Relaxed structures: P-4m2 AlInAs2(100) [zincblende (110)] on P3221 SiO2(01-11)

4 cells of AlInAs2(100) on 3 of SiO2(01-11), with [01-1] along [1-213]; the film is strained by +1.6% and +0.8% in the plane and −0.7% along its normal. The learned potential PET-MAD placed the film on the substrate, for up to three pairs of terminations. DFT then relaxed up to 6 Å on each side of the interface, with the rest of the substrate held and the rest of the film rigid, and the same atoms of each slab alone.

The interface (24 Al, 48 As, 24 In, 108 O and 54 Si atoms), relaxed in r2SCAN+rVV10:
258
Lattice="-2.437 6.8404 0 -12.185 -6.8404 0 0 0 57.6" pbc="T T F"
O -13.514 -1.362 7.131
O -8.64 -1.362 7.131
O -3.766 -1.362 7.131
O -10.377 -3.368 7.93
O -7.94 3.472 7.93
O -3.065 3.472 7.93
Si -9.454 -2.025 8.245
Si -4.58 -2.025 8.245
Si -2.143 4.815 8.245
O -12.298 -5.225 8.395
O -9.861 1.616 8.395
O -4.987 1.616 8.395
Si -10.875 -4.575 8.815
Si -8.438 2.265 8.815
Si -3.564 2.265 8.815
O -12.319 0.99 8.944
O -7.445 0.99 8.944
O -2.571 0.99 8.944
O -10.539 -0.976 9.034
O -5.665 -0.976 9.034
O -3.228 5.864 9.034
Si -10.815 0.562 9.101
Si -5.941 0.562 9.101
Si -1.067 0.562 9.101
O -13.479 -2.534 9.603
O -8.605 -2.534 9.603
O -6.168 4.306 9.603
O -11.085 -4.132 10.376
O -8.648 2.708 10.376
O -3.774 2.708 10.376
O -10.47 0.84 11.046
O -5.596 0.84 11.046
O -0.722 0.84 11.046
Si -13.465 -2.137 11.134
Si -8.591 -2.137 11.134
Si -6.154 4.703 11.134
O -12.473 -0.868 11.418
O -7.599 -0.867 11.418
O -2.725 -0.868 11.418
Si -12.012 -4.604 11.568
Si -9.575 2.236 11.568
Si -4.701 2.236 11.568
O -10.006 -1.704 11.769
O -5.132 -1.704 11.769
O -2.695 5.136 11.769
O -13.042 -3.454 11.997
O -8.168 -3.454 11.997
Si -11.025 -0.511 11.989
Si -6.151 -0.511 11.989
Si -1.277 -0.511 11.989
O -5.731 3.386 11.997
O -11.078 -4.918 12.824
O -8.641 1.922 12.824
O -3.767 1.922 12.824
O -11.078 -0.194 13.564
O -6.204 -0.194 13.564
O -1.33 -0.194 13.564
Si -11.053 -4.657 14.419
Si -8.616 2.183 14.419
Si -3.742 2.183 14.419
O -12.947 -1.725 14.568
O -8.073 -1.725 14.568
O -3.199 -1.725 14.568
O -10.093 -3.396 14.74
O -7.656 3.445 14.74
O -2.782 3.444 14.74
Si -12.012 -0.438 14.855
Si -7.138 -0.438 14.855
Si -2.264 -0.438 14.855
O -12.53 -4.321 14.97
O -10.093 2.519 14.97
O -5.219 2.519 14.97
O -12.947 0.849 15.142
O -8.073 0.849 15.142
O -3.199 0.849 15.142
Si -13.49 -3.06 15.29
Si -8.616 -3.06 15.29
Si -6.179 3.78 15.29
O -11.078 -0.683 16.145
O -6.204 -0.683 16.145
O -1.33 -0.683 16.145
O -13.515 -2.799 16.886
O -8.641 -2.799 16.886
O -6.204 4.042 16.886
Si -11.053 -0.421 17.741
Si -6.179 -0.421 17.741
Si -1.305 -0.421 17.741
O -10.51 -4.33 17.889
O -8.073 2.51 17.889
O -3.199 2.51 17.889
O -10.093 0.84 18.061
O -5.219 0.84 18.061
O -0.345 0.84 18.061
Si -9.575 -3.043 18.176
Si -7.138 3.797 18.176
Si -2.264 3.797 18.176
O -12.53 -0.085 18.291
O -7.656 -0.085 18.291
O -2.782 -0.085 18.291
O -10.51 -1.756 18.464
O -5.636 -1.756 18.464
O -3.199 5.085 18.464
Si -11.053 -5.665 18.612
Si -8.616 1.176 18.612
Si -3.742 1.176 18.612
O -8.641 -3.287 19.467
O -6.204 3.553 19.467
O -1.33 3.553 19.467
O -11.078 -5.403 20.207
O -8.641 1.437 20.207
O -3.767 1.437 20.207
Si -8.592 -3.061 21.064
Si -13.493 -3.02 21.066
Si -6.14 3.9 21.054
O -10.541 -0.131 21.213
O -5.707 -0.028 21.254
O -12.534 -1.76 21.376
O -7.649 -1.796 21.403
O -5.151 5.148 21.384
O -0.6 -0.077 21.494
Si -9.573 1.133 21.478
Si -4.734 1.242 21.489
Si -11.902 -5.567 21.595
O -10.091 -2.744 21.561
O -5.174 -2.591 21.596
O -2.774 4.147 21.647
O -8.028 -4.391 21.787
O -12.93 -4.337 21.792
O -5.606 2.566 21.779
Si -11.044 -1.49 21.932
Si -6.193 -1.396 21.971
Si -3.698 5.409 22.064
O -8.548 0.758 22.661
O -3.815 1.002 22.784
O -10.898 -5.542 22.868
O -11.025 -1.366 23.527
O -6.227 -1.205 23.569
O -3.788 5.536 23.677
Si -8.48 1.206 24.201
Si -3.668 1.421 24.33
O -7.51 2.483 24.335
O -2.551 2.608 24.418
Si -10.839 -5.492 24.495
O -9.991 1.622 24.585
O -5.811 4.332 24.813
Si -11.717 -1.337 24.989
Si -6.926 -1.248 25.026
O -12.72 -0.06 25.005
O -5.039 1.853 25.049
Si -4.75 5.535 24.977
O -12.344 -5.245 25.073
O -9.886 -4.293 25.094
O -12.676 -2.669 25.127
O -7.954 0.004 25.135
O -3.132 0.104 25.089
O -7.797 -2.611 25.175
Si -1.249 2.771 25.369
Si -6.289 2.869 25.353
Si -8.311 -4.107 25.486
O -10.521 -1.201 26.06
O -5.793 -1.05 26.135
O -4.031 5.493 26.419
Al -10.509 -0.46 27.646
Al -2.401 -0.372 27.619
As -9.92 2.065 27.595
As -2.114 2.151 27.558
Al -7.434 2.982 27.592
As -4.913 -1.331 27.692
As -12.828 -1.149 27.896
Al -12.524 -3.39 28.552
In -3.845 3.122 29.542
As -8.95 -1.071 29.586
In -6.409 -0.32 29.638
In -8.636 -3.671 29.708
As -6.374 2.305 29.712
As -4.1 5.732 29.846
In -13.808 -0.291 30.048
As -11.102 -4.533 30.062
As -2.588 2.206 31.73
As -5.082 -1.227 31.761
Al -9.951 -0.313 31.764
As -9.821 2.188 31.797
Al -7.513 3.12 31.795
Al -12.451 -3.687 31.915
As -12.27 -1.229 31.921
Al -2.774 -0.3 31.858
As -11.301 -4.508 33.88
In -8.777 -3.72 33.879
As -8.864 -1.088 33.88
In -13.651 -0.299 33.879
In -6.34 -0.299 33.879
As -6.427 2.332 33.88
In -3.903 3.121 33.879
As -3.99 5.752 33.88
Al -12.43 -3.717 35.936
As -12.307 -1.228 35.936
As -4.997 -1.228 35.936
Al -9.993 -0.296 35.936
Al -2.682 -0.296 35.936
As -9.87 2.192 35.936
As -2.559 2.192 35.936
Al -7.556 3.124 35.936
As -11.301 -4.508 37.992
In -8.777 -3.72 37.992
As -8.864 -1.088 37.992
In -13.651 -0.299 37.992
In -6.34 -0.299 37.992
As -6.427 2.332 37.992
In -3.903 3.121 37.992
As -3.99 5.752 37.992
Al -12.43 -3.717 40.049
As -12.307 -1.228 40.048
As -4.997 -1.228 40.048
Al -9.993 -0.296 40.049
Al -2.682 -0.296 40.049
As -9.87 2.192 40.048
As -2.559 2.192 40.048
Al -7.556 3.124 40.049
As -11.301 -4.508 42.104
In -8.777 -3.72 42.104
As -8.864 -1.088 42.104
In -13.651 -0.299 42.104
In -6.34 -0.299 42.104
As -6.427 2.332 42.104
In -3.903 3.121 42.104
As -3.99 5.752 42.104
Al -12.43 -3.717 44.161
As -12.307 -1.228 44.16
As -4.997 -1.228 44.16
Al -9.993 -0.296 44.161
Al -2.682 -0.296 44.161
As -9.87 2.192 44.16
As -2.559 2.192 44.16
Al -7.556 3.124 44.161
As -11.325 -4.487 46.228
In -8.789 -3.71 46.192
As -8.888 -1.067 46.228
In -13.663 -0.29 46.192
In -6.352 -0.29 46.192
As -6.451 2.353 46.228
In -3.915 3.13 46.192
As -4.014 5.773 46.228
Al -12.431 -3.705 48.331
As -12.305 -1.221 48.281
As -4.994 -1.221 48.281
Al -9.994 -0.285 48.331
Al -2.683 -0.285 48.331
As -9.868 2.199 48.281
As -2.557 2.199 48.281
Al -7.557 3.135 48.331
In -9.133 -3.456 49.843
In -14.007 -0.036 49.843
In -6.696 -0.036 49.843
In -4.259 3.384 49.843
As -11.465 -4.375 50.489
As -9.028 -0.954 50.489
As -1.717 -0.954 50.489
As -6.591 2.466 50.489

The strained slab of P-4m2 AlInAs2(100) [zincblende (110)] alone (24 Al, 48 As and 24 In atoms), relaxed in r2SCAN+rVV10:
96
Lattice="-2.437 6.8404 0 -12.185 -6.8404 0 0 0 38.4" pbc="T T F"
As -12.418 -1.159 7.661
As -5.105 -1.159 7.662
As -9.98 2.261 7.661
As -2.669 2.263 7.661
Al -12.763 -3.487 8.41
Al -10.326 -0.068 8.41
Al -3.014 -0.066 8.41
Al -7.889 3.353 8.41
In -8.755 -3.741 9.872
In -13.63 -0.32 9.871
In -6.318 -0.32 9.872
In -3.881 3.1 9.872
As -11.276 -4.527 10.041
As -8.839 -1.107 10.041
As -6.402 2.314 10.041
As -3.966 5.734 10.041
As -12.334 -1.218 12.018
As -5.022 -1.218 12.018
As -9.897 2.202 12.018
As -2.586 2.202 12.018
Al -12.44 -3.717 12.079
Al -10.003 -0.297 12.079
Al -2.692 -0.296 12.079
Al -7.566 3.123 12.079
As -11.301 -4.512 14.109
In -8.777 -3.723 14.108
As -8.864 -1.092 14.109
In -13.651 -0.303 14.108
In -6.34 -0.303 14.108
As -6.427 2.329 14.109
In -3.903 3.117 14.108
As -3.99 5.749 14.109
Al -12.43 -3.72 16.165
As -12.307 -1.231 16.165
As -4.996 -1.231 16.165
Al -9.993 -0.3 16.165
Al -2.682 -0.3 16.165
As -9.87 2.189 16.165
As -2.559 2.189 16.165
Al -7.556 3.12 16.165
As -11.301 -4.512 18.221
In -8.777 -3.723 18.221
As -8.864 -1.092 18.221
In -13.651 -0.303 18.221
In -6.34 -0.303 18.221
As -6.427 2.329 18.221
In -3.903 3.117 18.221
As -3.99 5.749 18.221
Al -12.43 -3.72 20.278
As -12.307 -1.231 20.277
As -4.996 -1.231 20.277
Al -9.993 -0.3 20.278
Al -2.682 -0.3 20.278
As -9.87 2.189 20.277
As -2.559 2.189 20.277
Al -7.556 3.12 20.278
As -11.301 -4.512 22.334
In -8.777 -3.723 22.333
As -8.864 -1.092 22.334
In -13.651 -0.303 22.333
In -6.34 -0.303 22.333
As -6.427 2.329 22.334
In -3.903 3.117 22.333
As -3.99 5.749 22.334
Al -12.43 -3.72 24.39
As -12.307 -1.231 24.39
As -4.996 -1.231 24.39
Al -9.993 -0.3 24.39
Al -2.682 -0.3 24.39
As -9.87 2.189 24.39
As -2.559 2.189 24.39
Al -7.556 3.12 24.39
In -8.789 -3.714 26.421
In -13.663 -0.294 26.421
In -6.352 -0.293 26.421
In -3.915 3.127 26.421
As -11.325 -4.491 26.457
As -8.888 -1.071 26.457
As -6.45 2.349 26.457
As -4.013 5.77 26.457
As -12.305 -1.225 28.51
As -4.994 -1.225 28.51
As -9.868 2.195 28.51
As -2.557 2.195 28.51
Al -12.431 -3.709 28.561
Al -9.994 -0.289 28.561
Al -2.683 -0.289 28.561
Al -7.557 3.131 28.561
In -9.133 -3.46 30.072
In -14.007 -0.04 30.072
In -6.696 -0.04 30.072
In -4.259 3.38 30.072
As -11.464 -4.378 30.718
As -9.027 -0.958 30.718
As -1.716 -0.958 30.718
As -6.59 2.462 30.718

The interface (24 Al, 48 As, 24 In, 108 O and 54 Si atoms), relaxed in r2SCAN+rVV10:
258
Lattice="-2.437 6.8404 0 -12.185 -6.8404 0 0 0 57.6" pbc="T T F"
O -13.514 -1.362 7.051
O -8.64 -1.362 7.051
O -3.766 -1.362 7.051
O -10.377 -3.368 7.85
O -7.94 3.472 7.85
O -3.065 3.472 7.85
Si -9.454 -2.025 8.165
Si -4.58 -2.025 8.165
Si -2.143 4.815 8.165
O -12.298 -5.225 8.315
O -9.861 1.616 8.315
O -4.987 1.616 8.315
Si -10.875 -4.575 8.735
Si -8.438 2.265 8.735
Si -3.564 2.265 8.735
O -12.319 0.99 8.864
O -7.445 0.99 8.864
O -2.571 0.99 8.864
O -10.539 -0.976 8.954
O -5.665 -0.976 8.954
Si -10.815 0.562 9.021
Si -5.941 0.562 9.021
Si -1.067 0.562 9.021
O -3.228 5.864 8.954
O -13.479 -2.534 9.523
O -8.605 -2.534 9.523
O -6.168 4.306 9.523
O -11.085 -4.132 10.296
O -8.648 2.708 10.296
O -3.774 2.708 10.296
O -10.47 0.84 10.966
O -5.596 0.84 10.966
O -0.722 0.84 10.966
Si -13.465 -2.137 11.054
Si -8.591 -2.137 11.054
Si -6.154 4.703 11.054
O -12.473 -0.868 11.338
O -7.599 -0.867 11.338
O -2.725 -0.868 11.338
Si -12.012 -4.604 11.488
Si -9.575 2.236 11.488
Si -4.701 2.236 11.488
O -10.006 -1.704 11.689
O -5.132 -1.704 11.689
O -2.695 5.136 11.689
O -13.042 -3.454 11.917
O -8.168 -3.454 11.917
Si -11.025 -0.511 11.909
Si -6.151 -0.511 11.909
Si -1.277 -0.511 11.909
O -5.731 3.386 11.917
O -11.078 -4.918 12.744
O -8.641 1.922 12.744
O -3.767 1.922 12.744
O -11.078 -0.194 13.484
O -6.204 -0.194 13.484
O -1.33 -0.194 13.484
Si -11.053 -4.657 14.339
Si -8.616 2.183 14.339
Si -3.742 2.183 14.339
O -12.947 -1.725 14.488
O -8.073 -1.725 14.488
O -3.199 -1.725 14.488
O -10.093 -3.396 14.66
O -7.656 3.445 14.66
O -2.782 3.444 14.66
Si -12.012 -0.438 14.775
Si -7.138 -0.438 14.775
Si -2.264 -0.438 14.775
O -12.53 -4.321 14.89
O -10.093 2.519 14.89
O -5.219 2.519 14.89
O -12.947 0.849 15.062
O -8.073 0.849 15.062
O -3.199 0.849 15.062
Si -13.49 -3.06 15.21
Si -8.616 -3.06 15.21
Si -6.179 3.78 15.21
O -11.078 -0.683 16.065
O -6.204 -0.683 16.065
O -1.33 -0.683 16.065
O -13.515 -2.799 16.806
O -8.641 -2.799 16.806
O -6.204 4.042 16.806
Si -11.053 -0.421 17.661
Si -6.179 -0.421 17.661
Si -1.305 -0.421 17.661
O -10.51 -4.33 17.809
O -8.073 2.51 17.809
O -3.199 2.51 17.809
O -10.093 0.84 17.981
O -5.219 0.84 17.981
O -0.345 0.84 17.981
Si -9.575 -3.043 18.096
Si -7.138 3.797 18.096
Si -2.264 3.797 18.096
O -12.53 -0.085 18.211
O -7.656 -0.085 18.211
O -2.782 -0.085 18.211
O -10.51 -1.756 18.384
O -5.636 -1.756 18.384
O -3.199 5.085 18.384
Si -11.053 -5.665 18.532
Si -8.616 1.176 18.532
Si -3.742 1.176 18.532
O -8.641 -3.287 19.387
O -6.204 3.553 19.387
O -1.33 3.553 19.387
O -11.078 -5.403 20.127
O -8.641 1.437 20.127
O -3.767 1.437 20.127
Si -8.632 -3.024 20.979
Si -13.446 -2.943 20.976
Si -6.162 3.784 20.989
O -5.697 -0.133 21.062
O -0.846 -0.027 21.201
O -7.682 -1.754 21.254
O -12.466 -1.683 21.27
O -10.349 -0.071 21.334
Si -12.038 -5.608 21.41
Si -4.734 1.122 21.376
O -5.202 5.025 21.371
O -10.104 -2.701 21.537
O -5.225 -2.727 21.476
Si -9.475 1.277 21.511
O -2.724 4.251 21.542
O -12.895 -4.272 21.703
O -8.063 -4.332 21.714
O -5.619 2.438 21.703
Si -6.199 -1.477 21.813
Si -11.007 -1.416 21.925
Si -3.745 5.442 21.934
O -3.785 0.708 22.608
O -11.079 -5.876 22.67
O -8.523 1.294 22.829
O -6.236 -1.325 23.398
O -11.057 -1.248 23.526
O -3.757 5.658 23.537
Si -3.633 1.209 24.124
O -2.626 2.467 24.122
Si -10.942 -5.476 24.218
O -9.853 -4.27 24.328
O -13.096 -2.515 24.531
Si -8.415 1.375 24.456
O -5.091 1.658 24.634
Si -12.009 -1.344 24.829
O -12.343 -5.03 24.872
Si -6.861 -1.329 24.892
O -7.894 -2.613 25.044
O -7.829 -0.017 24.973
O -12.844 0.062 24.997
O -7.444 2.581 25.016
Si -4.472 5.634 24.994
O -3.067 0.043 25.078
O -9.898 1.653 25.099
Si -1.374 2.874 25.079
O -5.34 4.268 25.103
Si -8.593 -4.029 25.308
Si -5.89 2.799 25.457
O -5.641 -1.348 25.912
O -11.251 -1.534 26.215
O -3.399 5.847 26.167
In -2.411 2.938 27.443
As -9.584 -4.52 27.513
In -12.117 -0.309 27.647
As -5.073 2.299 27.64
In -5.489 -0.318 27.711
As -2.521 5.578 27.736
As -7.991 -0.923 27.867
In -7.454 -3.329 28.411
As -3.71 -1.193 29.518
Al -11.012 -3.708 29.56
Al -1.379 -0.303 29.641
As -1.144 2.16 29.605
Al -6.117 3.179 29.717
As -11.029 -1.256 29.826
As -8.366 2.161 29.909
Al -8.729 -0.316 30
As -9.958 -4.51 31.701
In -4.908 -0.298 31.71
In -2.469 3.104 31.714
As -2.705 5.737 31.729
In -12.39 -0.312 31.829
As -4.999 2.347 31.76
In -7.446 -3.698 31.853
As -7.434 -1.082 31.9
Al -11.069 -3.719 33.831
As -10.947 -1.23 33.831
As -3.636 -1.23 33.831
Al -8.632 -0.299 33.831
Al -1.321 -0.299 33.831
As -8.51 2.19 33.831
As -1.199 2.19 33.831
Al -6.195 3.121 33.831
As -9.94 -4.51 35.887
In -7.416 -3.722 35.886
As -7.503 -1.09 35.887
In -12.29 -0.302 35.886
In -4.979 -0.302 35.886
As -5.066 2.33 35.887
In -2.542 3.118 35.886
As -2.629 5.75 35.887
Al -11.069 -3.719 37.944
As -10.947 -1.23 37.943
As -3.636 -1.23 37.943
Al -8.632 -0.299 37.944
Al -1.321 -0.299 37.944
As -8.51 2.19 37.943
As -1.199 2.19 37.943
Al -6.195 3.121 37.944
As -9.94 -4.51 39.999
In -7.416 -3.722 39.999
As -7.503 -1.09 39.999
In -12.29 -0.302 39.999
In -4.979 -0.302 39.999
As -5.066 2.33 39.999
In -2.542 3.118 39.999
As -2.629 5.75 39.999
Al -11.069 -3.719 42.056
As -10.947 -1.23 42.056
As -3.636 -1.23 42.056
Al -8.632 -0.299 42.056
Al -1.321 -0.299 42.056
As -8.51 2.19 42.056
As -1.199 2.19 42.056
Al -6.195 3.121 42.056
As -9.94 -4.51 44.112
In -7.416 -3.722 44.111
As -7.503 -1.09 44.112
In -12.29 -0.302 44.111
In -4.979 -0.302 44.111
As -5.066 2.33 44.112
In -2.542 3.118 44.111
As -2.629 5.75 44.112
Al -11.083 -3.711 46.144
Al -8.646 -0.291 46.144
Al -1.335 -0.291 46.144
Al -6.209 3.13 46.144
As -10.967 -1.22 46.192
As -3.656 -1.22 46.192
As -8.53 2.201 46.192
As -1.22 2.201 46.192
As -9.916 -4.518 48.176
As -7.479 -1.098 48.176
As -5.042 2.322 48.176
As -2.605 5.742 48.176
In -7.391 -3.734 48.336
In -12.265 -0.314 48.336
In -4.954 -0.314 48.336
In -2.517 3.106 48.336
Al -11.386 -3.483 49.817
Al -8.949 -0.063 49.817
Al -1.638 -0.062 49.817
Al -6.512 3.358 49.817
As -11.044 -1.149 50.543
As -3.733 -1.149 50.543
As -8.607 2.271 50.543
As -1.296 2.271 50.543

The strained slab of P-4m2 AlInAs2(100) [zincblende (110)] alone (24 Al, 48 As and 24 In atoms), relaxed in r2SCAN+rVV10:
96
Lattice="-2.437 6.8404 0 -12.185 -6.8404 0 0 0 38.4" pbc="T T F"
As -10.103 -4.396 7.681
As -7.666 -0.973 7.68
As -5.23 2.448 7.678
As -2.793 5.866 7.678
In -7.775 -3.474 8.329
In -12.652 -0.056 8.329
In -5.338 -0.053 8.33
In -2.902 3.364 8.329
Al -11.067 -3.72 9.839
Al -8.63 -0.299 9.839
Al -1.32 -0.299 9.836
Al -6.193 3.121 9.837
As -10.945 -1.235 9.893
As -3.635 -1.235 9.893
As -8.508 2.185 9.892
As -1.198 2.185 9.893
As -9.958 -4.5 11.945
As -7.52 -1.078 11.945
As -5.084 2.344 11.944
As -2.648 5.763 11.943
In -7.426 -3.719 11.98
In -12.301 -0.301 11.98
In -4.989 -0.299 11.98
In -2.552 3.121 11.98
Al -11.066 -3.727 14.01
As -10.944 -1.238 14.01
As -3.633 -1.238 14.01
Al -8.629 -0.307 14.01
Al -1.318 -0.307 14.01
As -8.507 2.182 14.01
As -1.196 2.182 14.01
Al -6.192 3.113 14.01
As -9.937 -4.519 16.066
In -7.413 -3.73 16.066
As -7.5 -1.099 16.066
In -12.287 -0.31 16.066
In -4.976 -0.31 16.066
As -5.063 2.322 16.066
In -2.539 3.11 16.066
As -2.626 5.742 16.066
Al -11.066 -3.727 18.123
As -10.944 -1.238 18.122
As -3.633 -1.238 18.122
Al -8.629 -0.307 18.123
Al -1.318 -0.307 18.123
As -8.507 2.182 18.122
As -1.196 2.182 18.122
Al -6.192 3.113 18.123
As -9.937 -4.519 20.179
In -7.413 -3.73 20.178
As -7.5 -1.099 20.179
In -12.287 -0.31 20.178
In -4.976 -0.31 20.178
As -5.063 2.322 20.179
In -2.539 3.11 20.178
As -2.626 5.742 20.179
Al -11.066 -3.727 22.235
As -10.944 -1.238 22.235
As -3.633 -1.238 22.235
Al -8.629 -0.307 22.235
Al -1.318 -0.307 22.235
As -8.507 2.182 22.235
As -1.196 2.182 22.235
Al -6.192 3.113 22.235
As -9.937 -4.519 24.291
In -7.413 -3.73 24.291
As -7.5 -1.099 24.291
In -12.287 -0.31 24.291
In -4.976 -0.31 24.291
As -5.063 2.322 24.291
In -2.539 3.11 24.291
As -2.626 5.742 24.291
Al -11.08 -3.719 26.323
Al -8.643 -0.299 26.323
Al -1.332 -0.299 26.323
Al -6.206 3.121 26.323
As -10.964 -1.228 26.371
As -3.654 -1.228 26.371
As -8.527 2.192 26.371
As -1.216 2.192 26.371
As -9.913 -4.527 28.355
As -7.476 -1.107 28.355
As -5.039 2.313 28.355
As -2.602 5.734 28.355
In -7.388 -3.743 28.516
In -12.262 -0.323 28.516
In -4.951 -0.323 28.516
In -2.514 3.098 28.516
Al -11.383 -3.491 29.997
Al -8.946 -0.071 29.997
Al -1.635 -0.071 29.997
Al -6.509 3.349 29.997
As -11.041 -1.158 30.722
As -3.73 -1.158 30.722
As -8.604 2.262 30.722
As -1.293 2.262 30.722
